Relaxed surfaces of Nb3S4 (P63/m)

Miller indices refer to the conventional cell with roughly a = 9.7 Å, c = 3.4 Å. A slab's termination, or an adsorbate's site, needn't be the most stable one. Unless it was free, the lattice is the bulk crystal's, which may come from another functional.

A (10-10) slab with N added as an adsorbate (1 N, 24 Nb and 32 S atoms), relaxed in RPBE with the first 28 atoms held:
57
Lattice="6.8112 0 0 0 9.7309 0 0 0 30.1472" pbc="T T F"
S 2.554 1.95 6.225
S 5.96 1.95 6.225
S 0.851 4.901 6.427
S 4.257 4.901 6.427
S 0.851 8.466 6.619
S 4.257 8.466 6.619
Nb 2.554 6.701 7.024
Nb 5.96 6.701 7.024
Nb 0.851 1.199 7.854
Nb 4.257 1.199 7.854
Nb 2.554 3.649 8.007
Nb 5.96 3.649 8.007
Nb 0.851 7.764 9.056
Nb 4.257 7.764 9.056
S 2.554 5.967 9.342
S 5.96 5.967 9.342
S 2.554 9.705 9.334
S 5.96 9.705 9.334
S 0.851 2.9 9.683
S 4.257 2.9 9.683
Nb 0.851 0.688 11.171
Nb 4.257 0.688 11.171
S 0.851 7.963 11.644
S 4.257 7.963 11.644
S 2.554 1.768 12.607
S 5.96 1.768 12.607
Nb 2.554 9.043 13.08
Nb 5.96 9.043 13.08
S 2.555 6.834 14.57
S 5.958 6.834 14.571
S 4.257 0.004 14.933
S 0.851 9.715 14.932
S 0.851 3.743 15.012
S 4.257 3.715 15.051
Nb 2.524 1.946 15.255
Nb 5.99 1.946 15.255
Nb 0.851 6.117 16.196
Nb 4.256 6.099 16.223
Nb 2.564 8.466 16.45
Nb 5.95 8.466 16.451
Nb 0.853 2.921 17.363
Nb 4.255 2.922 17.398
S 2.557 1.139 17.628
S 5.956 1.14 17.629
S 2.555 4.845 17.717
S 5.958 4.845 17.718
S 0.852 7.74 18.093
S 4.256 7.738 18.103
Nb 4.255 5.545 19.436
Nb 0.853 5.531 19.557
S 0.852 3.034 20
S 4.257 3.152 20.47
S 2.578 6.559 21.065
S 5.937 6.558 21.061
Nb 6.228 4.226 21.549
Nb 2.287 4.225 21.551
N 0.851 4.056 22.795

A (10-10) slab (24 Nb and 32 S atoms), relaxed in RPBE with the first 28 atoms held:
56
Lattice="6.8112 0 0 0 9.7309 0 0 0 30.1472" pbc="T T F"
S 2.554 1.95 6.225
S 5.96 1.95 6.225
S 0.851 4.901 6.427
S 4.257 4.901 6.427
S 0.851 8.466 6.619
S 4.257 8.466 6.619
Nb 2.554 6.701 7.024
Nb 5.96 6.701 7.024
Nb 0.851 1.199 7.854
Nb 4.257 1.199 7.854
Nb 2.554 3.649 8.007
Nb 5.96 3.649 8.007
Nb 0.851 7.764 9.056
Nb 4.257 7.764 9.056
S 2.554 5.967 9.342
S 5.96 5.967 9.342
S 2.554 9.705 9.334
S 5.96 9.705 9.334
S 0.851 2.9 9.683
S 4.257 2.9 9.683
Nb 0.851 0.688 11.171
Nb 4.257 0.688 11.171
S 0.851 7.963 11.644
S 4.257 7.963 11.644
S 2.554 1.768 12.607
S 5.96 1.768 12.607
Nb 2.554 9.043 13.08
Nb 5.96 9.043 13.08
S 2.554 6.841 14.555
S 5.96 6.841 14.555
S 0.851 0.006 14.932
S 4.257 0.007 14.933
S 0.851 3.736 15.049
S 4.257 3.734 15.051
Nb 2.551 1.948 15.268
Nb 5.963 1.948 15.268
Nb 0.852 6.128 16.2
Nb 4.257 6.128 16.199
Nb 2.552 8.479 16.443
Nb 5.962 8.479 16.443
Nb 0.852 2.918 17.402
Nb 4.257 2.917 17.404
S 2.554 1.135 17.633
S 5.96 1.135 17.633
S 2.554 4.87 17.744
S 5.96 4.87 17.744
S 0.851 7.754 18.096
S 4.257 7.754 18.094
Nb 0.851 5.576 19.668
Nb 4.257 5.576 19.667
S 0.851 3.07 20.115
S 4.257 3.072 20.118
S 2.554 6.665 21.137
S 5.96 6.665 21.137
Nb 2.552 4.302 21.384
Nb 5.962 4.302 21.384

A (12-30) slab (24 Nb and 32 S atoms), relaxed in r2SCAN with the first 32 atoms held:
56
Lattice="3.3853 0 0 0 25.5243 0 0 0 30.2703" pbc="T T F"
Nb 0.846 14.624 11.713
S 0.846 3.646 11.846
Nb 0.846 21.973 11.945
Nb 0.846 25.391 11.878
Nb 2.539 5.374 12.799
Nb 2.539 1.957 12.866
S 2.539 23.701 12.898
Nb 2.539 12.724 13.03
S 0.846 7.12 13.162
S 2.539 15.182 13.407
S 2.539 10.169 13.706
S 0.846 0.77 14.196
S 0.846 21.281 14.495
S 2.539 3.819 14.74
Nb 0.846 23.74 14.871
Nb 0.846 8.982 15.036
S 0.846 12.762 15.003
Nb 0.846 5.565 15.103
Nb 2.539 11.073 16.023
Nb 2.539 14.49 15.956
S 2.539 7.293 16.056
Nb 2.539 21.839 16.188
S 0.846 16.236 16.32
S 2.539 24.298 16.565
S 2.539 19.285 16.863
S 0.846 9.885 17.354
S 0.846 4.872 17.652
S 2.539 12.935 17.898
Nb 0.846 7.331 18.029
Nb 0.846 18.098 18.194
S 0.846 21.878 18.161
Nb 0.846 14.68 18.261
S 2.539 17.268 7.51
S 0.846 20.135 8.587
Nb 0.846 16.246 8.936
S 2.539 14.549 9.695
Nb 2.539 18.485 9.685
Nb 2.539 21.668 9.721
S 0.846 23.453 9.918
S 2.539 1.032 10.586
S 0.846 17.287 11.087
S 0.846 12.204 11.358
S 2.539 20.204 11.648
Nb 2.539 5.584 19.248
S 2.539 16.402 19.218
Nb 2.539 20.184 19.174
Nb 2.539 23.669 19.151
S 0.846 25.443 19.547
S 2.539 7.885 19.764
S 0.846 18.996 20.513
S 0.846 13.941 20.842
S 2.539 22.06 21.103
Nb 0.846 16.435 21.255
Nb 0.846 23.815 21.257
Nb 2.539 14.684 22.438
S 2.539 16.981 22.985
